Relaxed structures from a DFT study of a free-standing (111) film of 8 cation layers cut from polar orthorhombic (Pca21) HfO2; polar axis c, with 4 H2O taken up on each face and 1 × (H⁺ taken off on the positive face and H⁺ added on the negative face) per 45 Å² cell

They can include metastable forms, forms that only their symmetry keeps from distorting, and reference structures, such as a clean host or a free molecule. Many lattices were held, and may come from another functional. Learned potentials proposed many of the starting structures, and made any amorphous part.

A film (16 H, 32 Hf and 72 O atoms), relaxed in r2SCAN+rVV10:
120
Lattice="7.1084 0 0 3.5377 6.319 0 0 0 41.8" pbc="T T F"
H 2.92 5.076 6.983
H 4.873 1.704 7.117
O 3.385 4.353 7.419
H 7.82 3.154 7.53
H 2.317 3.306 7.488
H 5.806 4.847 7.517
O 5.686 1.784 7.63
O 1.534 2.671 7.743
H 5.858 2.799 7.701
H 0.61 0.461 7.879
O 6.343 4.205 7.993
O 0.986 0.134 8.706
O 8.672 5.687 8.919
O 3.658 2.542 9.255
Hf 3.416 4.689 9.506
Hf 5.228 1.255 9.799
Hf 1.847 1.734 9.787
O 6.913 2.463 9.916
Hf 7.144 4.566 9.894
O 3.317 0.266 10.425
O 9 3.718 10.589
O 5.104 4.522 10.66
O 9.989 6.3 10.965
O 1.602 1.429 11.817
O 4.638 1.987 11.755
O 7.197 4.603 12.104
Hf 3.445 0.446 12.557
Hf 5.326 3.685 12.608
Hf 7.119 0.235 12.829
Hf 8.764 3.338 12.762
O 3.352 4.437 12.887
O 6.912 2.278 13.352
O 5.412 5.727 13.505
O 5.137 0.135 13.639
O 2.826 1.986 13.916
O 5.126 3.398 14.724
O 8.147 4.021 14.683
O 7.201 0.284 15.074
Hf 6.976 2.443 15.474
Hf 8.882 5.681 15.591
Hf 5.196 5.318 15.663
O 3.348 0.12 15.808
Hf 3.555 2.235 15.781
O 3.339 4.275 16.289
O 5.412 1.404 16.453
O 1.56 2.158 16.578
O 6.359 3.985 16.844
O 4.581 6.014 17.614
O 8.662 5.396 17.679
O 3.629 2.282 18.008
Hf 3.411 4.445 18.416
Hf 1.764 1.358 18.519
Hf 5.194 1 18.612
Hf 7.09 4.232 18.714
O 6.883 2.121 18.751
O 6.876 6.274 19.228
O 8.95 3.404 19.39
O 5.099 4.154 19.516
O 9.902 5.985 19.783
O 1.552 1.076 20.615
O 4.583 1.694 20.553
O 7.165 4.281 20.944
Hf 3.41 0.124 21.355
Hf 8.733 3 21.546
Hf 5.304 3.359 21.457
O 3.314 4.12 21.685
Hf 3.517 6.229 21.655
O 6.874 1.954 22.166
O 5.378 5.404 22.331
O 8.634 6.153 22.459
O 2.798 1.666 22.717
O 8.123 3.695 23.49
O 5.09 3.08 23.553
O 3.59 6.276 23.885
Hf 6.943 2.121 24.284
Hf 8.838 5.356 24.41
Hf 5.157 4.999 24.486
Hf 3.524 1.915 24.588
O 6.847 6.12 24.635
O 3.304 3.949 25.117
O 5.377 1.089 25.267
O 1.528 1.823 25.373
O 6.352 3.671 25.647
O 4.538 5.681 26.434
O 8.647 5.091 26.51
O 3.592 1.968 26.815
Hf 1.731 1.037 27.301
Hf 3.381 4.122 27.256
Hf 5.153 0.697 27.446
O 6.854 1.789 27.54
Hf 7.056 3.901 27.516
O 6.818 5.946 27.994
O 1.791 3.069 28.186
O 5.096 3.79 28.324
O 9.861 5.682 28.635
O 1.526 0.751 29.4
O 4.473 1.383 29.39
O 7.208 4.034 29.799
Hf 6.845 6.1 30.097
Hf 1.544 2.627 30.324
Hf 5.269 3.07 30.323
O 3.19 3.806 30.486
Hf 3.482 5.94 30.495
O 6.78 1.699 30.855
O 5.279 5.09 30.973
O 8.555 5.913 31.436
O 2.646 1.216 31.577
H 5.036 0.396 31.979
H 3.333 1.706 32.076
H 8.391 4.446 32.334
O 4.755 2.662 32.385
O 8.431 3.465 32.403
H 4.181 3.38 32.682
H 4.814 6.187 32.749
O 3.854 6.078 32.845
H 7.75 3.103 33.017
H 7.117 0.591 33.28
H 5.814 2.377 33.322
O 6.655 2.129 33.894
H 6.432 2.267 34.817

A film (16 H, 32 Hf and 72 O atoms), relaxed in r2SCAN+rVV10:
120
Lattice="7.1084 0 0 3.5377 6.319 0 0 0 41.8" pbc="T T F"
H 9.966 5.154 7.017
H 4.774 2.013 7.102
H 7.871 2.382 7.312
H 2.552 3.611 7.336
O 3.293 4.35 7.33
H 6.914 4.79 7.314
O 5.627 1.997 7.553
H 5.838 2.982 7.672
O 1.593 2.59 7.75
O 6.259 4.525 7.969
H 5.112 5.922 8.12
O 0.942 0.08 8.703
O 8.678 5.709 8.849
O 3.665 2.598 9.242
Hf 3.404 4.717 9.546
Hf 5.219 1.289 9.74
Hf 1.829 1.743 9.677
O 6.895 2.478 9.858
Hf 7.161 4.578 9.87
O 3.327 0.287 10.365
O 8.984 3.728 10.566
O 5.12 4.507 10.631
O 9.972 6.309 10.92
O 4.65 1.992 11.711
O 1.586 1.431 11.764
O 7.196 4.619 12.073
Hf 3.437 0.462 12.5
Hf 5.328 3.69 12.578
Hf 8.76 3.335 12.719
Hf 7.119 0.249 12.791
O 3.35 4.446 12.83
O 6.909 2.289 13.318
O 5.408 5.738 13.467
O 5.129 0.147 13.596
O 2.829 1.997 13.869
O 8.148 4.027 14.644
O 5.121 3.41 14.689
O 7.196 0.295 15.03
Hf 6.972 2.456 15.44
Hf 8.874 5.693 15.545
Hf 5.191 5.331 15.624
Hf 3.551 2.247 15.741
O 3.343 0.134 15.77
O 3.335 4.288 16.25
O 5.408 1.417 16.413
O 1.558 2.167 16.537
O 6.357 3.999 16.804
O 8.658 5.409 17.639
O 4.578 6.027 17.574
O 3.625 2.295 17.967
Hf 3.407 4.458 18.376
Hf 1.761 1.371 18.481
Hf 5.191 1.013 18.571
O 6.88 2.134 18.709
Hf 7.086 4.246 18.675
O 6.872 6.288 19.19
O 8.946 3.418 19.351
O 5.095 4.167 19.476
O 9.899 5.999 19.744
O 4.58 1.708 20.514
O 1.548 1.091 20.577
O 7.161 4.295 20.905
Hf 3.406 0.139 21.317
Hf 5.3 3.373 21.418
Hf 8.729 3.015 21.508
O 3.311 4.135 21.646
Hf 3.513 6.244 21.616
O 6.871 1.969 22.128
O 5.375 5.42 22.292
O 8.631 6.167 22.421
O 2.796 1.682 22.679
O 5.087 3.096 23.515
O 8.121 3.71 23.452
O 3.586 6.291 23.847
Hf 6.94 2.137 24.247
Hf 5.153 5.015 24.448
Hf 8.835 5.371 24.373
Hf 3.521 1.931 24.551
O 6.844 6.136 24.597
O 3.301 3.965 25.081
O 5.373 1.105 25.229
O 1.525 1.838 25.335
O 6.35 3.687 25.609
O 4.535 5.697 26.397
O 8.644 5.108 26.473
O 3.589 1.984 26.779
Hf 3.378 4.138 27.22
Hf 1.728 1.054 27.265
Hf 5.15 0.714 27.409
O 6.851 1.807 27.503
Hf 7.053 3.918 27.478
O 6.815 5.963 27.958
O 1.787 3.086 28.149
O 5.093 3.807 28.287
O 9.859 5.7 28.598
O 1.523 0.769 29.363
O 4.471 1.4 29.353
O 7.204 4.051 29.762
Hf 6.842 6.117 30.061
Hf 1.541 2.645 30.288
Hf 5.266 3.087 30.286
O 3.187 3.823 30.449
Hf 3.479 5.958 30.459
O 6.777 1.716 30.82
O 5.276 5.108 30.937
O 8.551 5.93 31.4
O 2.643 1.233 31.541
H 5.033 0.413 31.943
H 3.33 1.724 32.04
O 4.752 2.68 32.349
H 8.388 4.463 32.297
O 8.427 3.482 32.367
H 4.178 3.399 32.646
H 4.809 6.202 32.714
O 3.849 6.094 32.809
H 7.747 3.12 32.981
H 7.113 0.607 33.245
H 5.811 2.394 33.288
O 6.651 2.145 33.86
H 6.427 2.283 34.783

A film (16 H, 32 Hf and 72 O atoms), relaxed in r2SCAN+rVV10:
120
Lattice="7.1084 0 0 3.5377 6.319 0 0 0 41.6" pbc="T T F"
H 2.915 5.079 6.984
H 4.864 1.709 7.121
O 3.378 4.356 7.422
H 7.812 3.159 7.533
H 2.309 3.31 7.49
H 5.799 4.852 7.52
O 5.678 1.788 7.632
O 1.525 2.676 7.745
H 5.85 2.803 7.703
H 0.602 0.465 7.881
O 6.335 4.21 7.997
O 0.978 0.139 8.708
O 8.665 5.69 8.923
O 3.65 2.545 9.258
Hf 3.408 4.693 9.509
Hf 5.221 1.259 9.802
Hf 1.839 1.738 9.79
O 6.905 2.467 9.919
Hf 7.136 4.57 9.898
O 3.309 0.269 10.429
O 8.992 3.721 10.592
O 5.096 4.525 10.663
O 9.982 6.304 10.968
O 1.594 1.433 11.82
O 4.631 1.991 11.759
O 7.189 4.606 12.108
Hf 3.438 0.45 12.561
Hf 5.318 3.689 12.612
Hf 7.111 0.238 12.832
Hf 8.756 3.342 12.765
O 3.344 4.44 12.89
O 6.904 2.281 13.356
O 5.404 5.731 13.509
O 5.13 0.138 13.642
O 2.818 1.99 13.919
O 5.119 3.401 14.728
O 8.14 4.024 14.687
O 7.194 0.287 15.078
Hf 6.968 2.447 15.478
Hf 8.874 5.684 15.595
Hf 5.189 5.321 15.667
O 3.341 0.124 15.811
Hf 3.548 2.238 15.786
O 3.333 4.278 16.294
O 5.405 1.408 16.457
O 1.553 2.161 16.582
O 6.352 3.988 16.849
O 4.575 6.018 17.619
O 8.655 5.399 17.683
O 3.622 2.285 18.013
Hf 3.404 4.448 18.421
Hf 1.758 1.361 18.524
Hf 5.188 1.004 18.617
Hf 7.083 4.235 18.719
O 6.876 2.124 18.755
O 6.869 6.277 19.233
O 8.943 3.408 19.396
O 5.092 4.157 19.521
O 9.896 5.989 19.789
O 1.546 1.079 20.621
O 4.577 1.698 20.559
O 7.159 4.284 20.95
Hf 3.403 0.128 21.36
Hf 5.297 3.362 21.463
Hf 8.726 3.003 21.552
O 3.308 4.123 21.691
Hf 3.51 6.233 21.661
O 6.869 1.957 22.172
O 5.372 5.408 22.337
O 8.628 6.157 22.465
O 2.792 1.669 22.724
O 8.118 3.698 23.496
O 5.084 3.083 23.559
O 3.584 6.279 23.892
Hf 6.939 2.125 24.292
Hf 8.832 5.36 24.417
Hf 5.151 5.002 24.492
Hf 3.518 1.916 24.595
O 6.841 6.123 24.64
O 3.299 3.952 25.123
O 5.371 1.094 25.275
O 1.523 1.828 25.382
O 6.346 3.673 25.653
O 4.536 5.685 26.442
O 8.642 5.098 26.516
O 3.586 1.966 26.825
Hf 1.727 1.04 27.314
Hf 3.376 4.122 27.257
Hf 5.148 0.7 27.455
Hf 7.045 3.904 27.524
O 6.851 1.788 27.55
O 6.817 5.945 28.01
O 1.786 3.083 28.194
O 5.082 3.785 28.325
O 9.854 5.67 28.652
O 1.545 0.783 29.409
O 4.47 1.386 29.404
O 7.187 4.026 29.795
Hf 6.852 6.109 30.112
Hf 1.522 2.631 30.325
Hf 5.259 3.075 30.336
Hf 3.453 5.936 30.511
O 3.181 3.769 30.566
O 6.762 1.668 30.83
O 5.261 5.127 30.91
O 8.533 5.83 31.452
O 2.654 1.242 31.634
H 4.987 0.085 32.247
H 3.284 1.761 32.156
H 8.243 4.389 32.257
O 8.106 3.417 32.408
O 5.112 2.975 32.473
H 7.151 3.278 32.57
H 1.196 0.209 32.797
H 4.639 3.756 32.787
O 3.897 6.033 32.843
H 6.821 0.237 33.372
H 5.22 1.842 33.371
O 5.333 0.907 33.811
H 4.814 0.873 34.616
